Relaxed structures from a DFT study of Hf on Ga's site next to N on O's site in Ga2O3 (C2/m); at a 4-fold site of O and a 6-fold site of Ga

They can include metastable forms, forms that only their symmetry keeps from distorting, and reference structures, such as a clean host or a free molecule. Many lattices were held, and may come from another functional. Learned potentials proposed many of the starting structures, and made any amorphous part.

A supercell with the defect (31 Ga, 1 Hf, 1 N and 47 O atoms), relaxed in r2SCAN:
80
Lattice="-7.5171 -1.5199 5.6388 -6.1283 7.5996 -0.0022 -4.7395 -7.5996 -5.6432" pbc="T T T"
O -8.831 -3.006 -5.283
Ga -6.909 -3.023 -4.59
Ga -6.996 -6.123 -4.549
O -5.068 -6.084 -4.263
O -11.154 -1.539 -4.266
Ga -4.058 -4.568 -3.986
Ga -10.163 -3.053 -3.965
Ga -10.187 -0.001 -3.995
O -7.279 -7.653 -3.4
O -7.277 -4.539 -3.439
O -7.315 -1.52 -3.443
O -9.699 -6.07 -2.199
O -9.647 -3.039 -2.206
O -3.567 -1.519 -2.175
O -9.679 0.006 -2.228
O -9.687 3.036 -2.218
Ga -6.836 -4.564 -1.666
Ga -12.959 -3.033 -1.664
Ga -6.836 -1.532 -1.672
Ga -6.901 1.482 -1.678
Ga -12.948 -0.014 -1.643
O -11.925 -4.527 -1.385
O -5.839 -3.047 -1.372
O -11.942 -1.528 -1.367
O -5.852 -0.004 -1.413
O -11.967 1.517 -1.356
O -5.93 3.041 -1.426
Ga -10.043 -7.582 -1.052
Ga -10.035 -1.519 -1.068
Ga -10.053 1.519 -1.066
Ga -10.034 -4.552 -1.048
Ga -3.935 -3.049 -1.043
Ga -3.942 -0.027 -0.958
O -14.299 -3.028 -0.363
O -8.165 -1.515 -0.361
O -8.159 -4.567 -0.348
O -2 -0.067 -0.348
O -14.286 0.005 -0.343
O -8.182 1.514 -0.343
O -8.178 4.545 -0.345
O -16.361 -1.511 0.341
O -10.217 0 0.315
O -10.222 3.03 0.334
O -10.232 -6.082 0.351
O -10.218 -3.029 0.351
O -4.104 -1.573 0.375
N -4.06 1.469 0.353
Ga -8.346 -3.026 1.035
Ga -14.476 -1.524 1.041
Ga -14.478 1.523 1.045
Ga -8.342 0 1.055
Ga -8.329 3.035 1.054
Ga -8.326 6.06 1.05
O -12.569 -1.54 1.35
O -12.53 -4.541 1.385
O -6.448 -3.018 1.361
O -6.455 0.003 1.4
O -12.56 1.528 1.415
O -6.428 3.034 1.385
Ga -11.575 -0.024 1.565
Ga -5.388 1.506 1.642
Ga -11.568 3.076 1.602
Ga -11.53 -3.029 1.685
Ga -5.443 -1.503 1.67
O -8.73 -4.548 2.185
O -8.709 -1.521 2.201
O -14.849 -0.004 2.186
O -8.715 1.523 2.213
O -8.693 4.548 2.21
O -11.024 -0.083 3.314
O -11.069 3.134 3.371
O -11.069 6.106 3.432
Ga -8.223 -1.526 3.971
Ga -8.128 1.535 3.955
Ga -14.42 3.071 3.955
O -13.349 4.544 4.237
O -7.21 -0.016 4.264
Hf -11.433 1.456 4.543
Ga -11.447 4.611 4.59
O -9.454 1.601 5.26

A supercell with the defect (31 Ga, 1 Hf, 1 N and 47 O atoms), relaxed in HSE06:
80
Lattice="-7.5171 -1.5199 5.6388 -6.1283 7.5996 -0.0022 -4.7395 -7.5996 -5.6432" pbc="T T T"
O -8.829 -3.008 -5.271
Ga -6.903 -3.023 -4.586
Ga -6.997 -6.128 -4.536
O -5.064 -6.085 -4.269
O -11.149 -1.537 -4.271
Ga -4.065 -4.568 -3.989
Ga -10.169 -3.051 -3.966
Ga -10.192 -0.001 -3.997
O -7.258 -7.656 -3.395
O -7.255 -4.539 -3.435
O -7.291 -1.52 -3.442
O -9.726 -6.071 -2.201
O -9.672 -3.037 -2.207
O -3.593 -1.517 -2.177
O -9.703 0.006 -2.23
O -9.713 3.036 -2.22
Ga -6.83 -4.563 -1.662
Ga -12.953 -3.034 -1.662
Ga -6.831 -1.53 -1.669
Ga -6.894 1.484 -1.677
Ga -12.943 -0.016 -1.638
O -11.93 -4.528 -1.381
O -5.845 -3.046 -1.368
O -11.947 -1.529 -1.363
O -5.859 -0.003 -1.406
O -11.972 1.517 -1.357
O -5.928 3.039 -1.423
Ga -10.049 -7.582 -1.055
Ga -10.038 -4.551 -1.05
Ga -10.038 -1.518 -1.069
Ga -10.057 1.519 -1.068
Ga -3.938 -3.048 -1.045
Ga -3.945 -0.026 -0.954
O -8.164 -4.568 -0.359
O -14.301 -3.026 -0.373
O -8.168 -1.516 -0.37
O -2.001 -0.072 -0.357
O -14.29 0.003 -0.354
O -8.185 1.515 -0.356
O -8.179 4.544 -0.357
O -16.359 -1.513 0.35
O -10.216 0 0.324
O -10.222 3.031 0.343
O -10.231 -6.084 0.361
O -10.215 -3.03 0.362
O -4.102 -1.574 0.385
N -4.053 1.465 0.362
Ga -8.345 -3.026 1.039
Ga -14.472 -1.524 1.041
Ga -14.476 1.523 1.045
Ga -8.338 0 1.055
Ga -8.325 3.035 1.053
Ga -8.322 6.059 1.05
O -12.562 -1.537 1.346
O -12.525 -4.541 1.38
O -6.444 -3.022 1.355
O -6.449 0.001 1.392
O -12.555 1.526 1.4
O -6.42 3.035 1.376
Ga -11.577 -0.021 1.567
Ga -5.393 1.504 1.639
Ga -11.574 3.072 1.6
Ga -11.537 -3.028 1.683
Ga -5.45 -1.507 1.665
O -8.705 -4.55 2.188
O -8.687 -1.52 2.203
O -14.826 -0.005 2.187
O -8.688 1.524 2.211
O -8.667 4.547 2.21
O -11.045 -0.07 3.316
O -11.092 3.13 3.369
O -11.096 6.106 3.428
Ga -8.219 -1.526 3.975
Ga -8.124 1.536 3.956
Ga -14.409 3.069 3.957
O -13.354 4.545 4.242
O -7.217 -0.014 4.268
Hf -11.431 1.458 4.558
Ga -11.449 4.613 4.586
O -9.456 1.61 5.249

A supercell with the defect (31 Ga, 1 Hf, 1 N and 47 O atoms), relaxed in PBEsol:
80
Lattice="-7.5171 -1.5199 5.6388 -6.1283 7.5996 -0.0022 -4.7395 -7.5996 -5.6432" pbc="T T T"
O -8.831 -3.011 -5.286
Ga -6.909 -3.024 -4.588
Ga -6.999 -6.122 -4.548
O -5.068 -6.083 -4.262
O -11.151 -1.539 -4.266
Ga -4.059 -4.567 -3.985
Ga -10.161 -3.053 -3.966
Ga -10.189 0 -3.994
O -7.285 -7.653 -3.399
O -7.286 -4.539 -3.439
O -7.322 -1.521 -3.444
O -9.695 -6.07 -2.199
O -9.641 -3.039 -2.207
O -3.563 -1.516 -2.173
O -9.673 0.007 -2.229
O -9.681 3.037 -2.218
Ga -6.835 -4.562 -1.668
Ga -12.957 -3.033 -1.664
Ga -6.836 -1.531 -1.674
Ga -6.901 1.483 -1.678
Ga -12.947 -0.014 -1.644
O -11.928 -4.527 -1.384
O -5.841 -3.046 -1.373
O -11.944 -1.528 -1.367
O -5.854 -0.003 -1.413
O -11.97 1.518 -1.355
O -5.928 3.039 -1.424
Ga -10.045 -7.581 -1.055
Ga -10.036 -4.551 -1.051
Ga -10.034 -1.52 -1.073
Ga -10.055 1.52 -1.07
Ga -3.936 -3.048 -1.046
Ga -3.946 -0.025 -0.953
O -14.3 -3.029 -0.364
O -8.164 -1.515 -0.361
O -8.158 -4.567 -0.347
O -2 -0.065 -0.347
O -14.285 0.004 -0.342
O -8.181 1.514 -0.343
O -8.176 4.546 -0.344
O -16.362 -1.511 0.341
O -10.217 0 0.312
O -10.222 3.03 0.333
O -10.233 -6.083 0.351
O -10.218 -3.029 0.351
O -4.104 -1.574 0.377
N -4.059 1.471 0.353
Ga -8.345 -3.027 1.038
Ga -14.476 -1.524 1.044
Ga -14.477 1.523 1.047
Ga -8.339 0 1.058
Ga -8.325 3.035 1.058
Ga -8.324 6.06 1.055
O -12.567 -1.542 1.349
O -12.529 -4.541 1.386
O -6.446 -3.02 1.361
O -6.452 0.003 1.401
O -12.558 1.526 1.42
O -6.424 3.034 1.386
Ga -11.575 -0.026 1.562
Ga -5.385 1.506 1.642
Ga -11.568 3.075 1.6
Ga -11.53 -3.03 1.688
Ga -5.445 -1.504 1.672
O -8.736 -4.549 2.186
O -8.714 -1.521 2.201
O -14.854 -0.004 2.187
O -8.721 1.523 2.214
O -8.698 4.548 2.21
O -11.017 -0.085 3.309
O -11.065 3.135 3.369
O -11.065 6.106 3.433
Ga -8.224 -1.526 3.97
Ga -8.127 1.535 3.955
Ga -14.418 3.07 3.955
O -13.351 4.544 4.236
O -7.213 -0.016 4.264
Hf -11.43 1.454 4.531
Ga -11.449 4.612 4.588
O -9.454 1.6 5.26

A supercell with the defect (31 Ga, 1 Hf, 1 N and 47 O atoms), relaxed in RPBE:
80
Lattice="-7.5171 -1.5199 5.6388 -6.1283 7.5996 -0.0022 -4.7395 -7.5996 -5.6432" pbc="T T T"
O -8.842 -3.013 -5.304
Ga -7.01 -6.117 -4.555
Ga -6.92 -3.025 -4.583
O -11.157 -1.539 -4.25
O -5.077 -6.082 -4.244
Ga -4.053 -4.567 -3.983
Ga -10.152 -3.054 -3.965
Ga -10.185 0.002 -3.991
O -7.337 -7.648 -3.396
O -7.337 -4.538 -3.436
O -7.374 -1.522 -3.438
O -9.64 -6.07 -2.207
O -9.591 -3.04 -2.214
O -3.512 -1.517 -2.178
O -9.624 0.008 -2.236
O -9.63 3.037 -2.224
Ga -6.842 -4.564 -1.675
Ga -12.964 -3.032 -1.666
Ga -6.842 -1.533 -1.678
Ga -12.953 -0.013 -1.65
Ga -6.907 1.481 -1.678
O -11.92 -4.527 -1.394
O -5.833 -3.048 -1.387
O -11.936 -1.526 -1.383
O -5.847 -0.006 -1.432
O -11.963 1.519 -1.362
O -5.926 3.041 -1.428
Ga -10.032 -7.581 -1.064
Ga -10.025 -4.552 -1.059
Ga -3.926 -3.049 -1.054
Ga -10.024 -1.52 -1.082
Ga -10.045 1.52 -1.079
Ga -3.939 -0.025 -0.962
O -14.188 -6.01 -0.372
O -14.29 -3.031 -0.351
O -8.145 -4.567 -0.333
O -8.153 -1.513 -0.348
O -1.989 -0.06 -0.334
O -14.272 0.005 -0.328
O -8.17 1.514 -0.326
O -8.167 4.546 -0.329
O -10.242 -6.081 0.338
O -10.228 -3.028 0.337
O -16.372 -1.509 0.33
O -10.226 0 0.301
N -4.071 1.476 0.333
O -10.23 3.028 0.321
O -4.115 -1.574 0.366
Ga -8.352 -3.027 1.043
Ga -14.486 -1.525 1.054
Ga -8.349 0.001 1.067
Ga -14.484 1.523 1.057
Ga -8.334 3.035 1.069
Ga -8.333 6.062 1.064
O -12.538 -4.541 1.401
O -6.452 -3.018 1.375
O -12.575 -1.546 1.361
O -6.459 0.007 1.418
O -6.433 3.034 1.406
O -12.565 1.527 1.45
Ga -11.573 -0.029 1.562
Ga -5.375 1.508 1.64
Ga -11.562 3.077 1.601
Ga -11.52 -3.032 1.691
Ga -5.439 -1.501 1.676
O -8.785 -4.548 2.191
O -8.757 -1.523 2.205
O -14.902 -0.003 2.194
O -8.772 1.523 2.225
O -8.744 4.549 2.217
O -10.974 -0.094 3.301
O -11.017 3.139 3.362
O -11.014 6.105 3.427
Ga -8.23 -1.526 3.967
Ga -8.129 1.534 3.953
Ga -14.427 3.071 3.952
O -13.344 4.544 4.222
O -7.203 -0.018 4.255
Hf -11.424 1.453 4.51
Ga -11.442 4.611 4.582
